Relaxed structures from a DFT study of gaseous SrI; name: strontium monoiodide

They can include metastable forms and fragments. An ion may have rearranged or come apart. Learned potentials proposed many of the starting structures.

The neutral form of SrI (1 I and 1 Sr atoms, doublet), relaxed in ωB97X-D3(BJ):
2
pbc="F F F"
Sr 1.184 -0.374 -0.712
I -1.184 0.374 0.712

The cation of SrI (1 I and 1 Sr atoms, charge +1, singlet), relaxed in ωB97X-D3(BJ):
2
pbc="F F F"
Sr 1.142 -0.373 -0.673
I -1.142 0.373 0.673

The anion of SrI (1 I and 1 Sr atoms, charge -1, singlet), relaxed in ωB97X-D3(BJ):
2
pbc="F F F"
Sr 1.234 -0.35 -0.743
I -1.234 0.35 0.743
